Relaxed structures: P63/mmc Ru(0001) on Fm-3m LaSb(100)

10 cells of Ru(0001) on 3 of LaSb(100), with [1-100] along [011]; the film is strained by +2.8% and −1.1% in the plane and −0.2% along its normal. The learned potential PET-MAD placed the film on the substrate, for up to three pairs of terminations. DFT then relaxed up to 6 Å on each side of the interface, with the rest of the substrate held and the rest of the film rigid, and the same atoms of each slab alone.

The interface (La12Ru60Sb12), relaxed in r2SCAN+rVV10:
84
Lattice="4.6235 0 0 0 13.8706 0 0 0 36" pbc="T T F"
Sb 4.62 0.015 6.577
Sb 4.62 4.638 6.577
Sb 4.62 9.261 6.577
La 2.312 2.329 6.738
La 2.312 6.953 6.738
La 2.312 11.577 6.738
La 0.005 0.013 9.866
Sb 2.307 2.323 9.896
La 0.005 4.637 9.866
Sb 2.307 6.946 9.896
La 0.005 9.26 9.866
Sb 2.307 11.57 9.896
La 2.309 2.3 13.139
Sb 0.005 4.61 13.098
La 2.319 6.932 13.148
Sb 0.003 9.236 13.1
Sb 4.622 13.868 13.113
La 2.314 11.546 13.158
La 0.009 4.606 16.302
La 0.029 9.21 16.33
La 4.603 13.814 16.335
Sb 2.397 6.889 16.547
Sb 2.322 11.496 16.528
Sb 2.233 2.306 16.612
Ru 1.263 1.072 18.925
Ru 3.566 2.453 18.934
Ru 1.272 3.818 18.905
Ru 3.5 5.303 18.913
Ru 1.2 6.619 18.943
Ru 3.491 7.975 18.914
Ru 1.263 9.423 18.937
Ru 3.521 10.82 18.921
Ru 1.232 12.194 18.936
Ru 3.53 13.539 18.961
Ru 4.296 1.069 20.977
Ru 1.984 2.463 20.993
Ru 4.294 3.865 20.955
Ru 1.969 5.228 20.989
Ru 4.273 6.628 20.991
Ru 1.962 8.018 20.992
Ru 4.29 9.399 20.966
Ru 1.971 10.793 20.999
Ru 4.287 12.172 20.995
Ru 1.983 13.563 21.016
Ru 1.221 1.083 23.092
Ru 3.537 2.47 23.104
Ru 1.218 3.85 23.086
Ru 3.532 5.231 23.096
Ru 1.214 6.624 23.094
Ru 3.528 8.021 23.1
Ru 1.216 9.4 23.094
Ru 3.531 10.778 23.104
Ru 1.218 12.173 23.098
Ru 3.541 13.564 23.107
Ru 4.279 1.078 25.235
Ru 1.967 2.465 25.235
Ru 4.279 3.852 25.235
Ru 1.967 5.239 25.235
Ru 4.279 6.626 25.235
Ru 1.967 8.013 25.235
Ru 4.279 9.4 25.235
Ru 1.967 10.787 25.235
Ru 4.279 12.174 25.235
Ru 1.967 13.562 25.235
Ru 1.212 1.079 27.379
Ru 3.523 2.466 27.379
Ru 1.212 3.853 27.379
Ru 3.523 5.24 27.379
Ru 1.212 6.627 27.379
Ru 3.523 8.014 27.379
Ru 1.212 9.401 27.379
Ru 3.523 10.788 27.379
Ru 1.212 12.175 27.379
Ru 3.523 13.562 27.379
Ru 4.272 1.079 29.424
Ru 1.96 2.466 29.424
Ru 4.272 3.853 29.424
Ru 1.96 5.24 29.424
Ru 4.272 6.627 29.424
Ru 1.96 8.014 29.424
Ru 4.272 9.401 29.424
Ru 1.96 10.788 29.424
Ru 4.272 12.175 29.424
Ru 1.96 13.562 29.424

The strained slab of P63/mmc Ru(0001) alone (Ru60), relaxed in r2SCAN+rVV10:
60
Lattice="4.6235 0 0 0 13.8706 0 0 0 24" pbc="T T F"
Ru 1.218 1.064 6.766
Ru 3.53 2.451 6.766
Ru 1.218 3.838 6.766
Ru 3.53 5.225 6.766
Ru 1.218 6.612 6.766
Ru 3.53 7.999 6.766
Ru 1.218 9.387 6.766
Ru 3.53 10.774 6.766
Ru 1.218 12.161 6.766
Ru 3.53 13.548 6.766
Ru 4.28 1.064 8.799
Ru 1.969 2.451 8.799
Ru 4.28 3.838 8.799
Ru 1.969 5.225 8.799
Ru 4.28 6.612 8.799
Ru 1.969 7.999 8.799
Ru 4.28 9.386 8.799
Ru 1.969 10.774 8.799
Ru 4.28 12.161 8.799
Ru 1.969 13.548 8.799
Ru 1.216 1.064 10.917
Ru 3.528 2.451 10.917
Ru 1.216 3.838 10.917
Ru 3.528 5.225 10.917
Ru 1.216 6.612 10.917
Ru 3.528 8 10.917
Ru 1.216 9.387 10.917
Ru 3.528 10.774 10.917
Ru 1.216 12.161 10.917
Ru 3.528 13.548 10.917
Ru 4.284 1.064 13.054
Ru 1.972 2.451 13.054
Ru 4.284 3.838 13.054
Ru 1.972 5.225 13.054
Ru 4.284 6.613 13.054
Ru 1.972 8 13.054
Ru 4.284 9.387 13.054
Ru 1.972 10.774 13.054
Ru 4.284 12.161 13.054
Ru 1.972 13.548 13.054
Ru 1.217 1.065 15.197
Ru 3.529 2.452 15.197
Ru 1.217 3.839 15.197
Ru 3.529 5.226 15.197
Ru 1.217 6.613 15.197
Ru 3.529 8 15.197
Ru 1.217 9.387 15.197
Ru 3.529 10.774 15.197
Ru 1.217 12.162 15.197
Ru 3.529 13.549 15.197
Ru 4.277 1.065 17.243
Ru 1.966 2.452 17.243
Ru 4.277 3.839 17.243
Ru 1.966 5.226 17.243
Ru 4.277 6.614 17.243
Ru 1.966 8.001 17.243
Ru 4.277 9.388 17.243
Ru 1.966 10.775 17.243
Ru 4.277 12.162 17.243
Ru 1.966 13.549 17.243
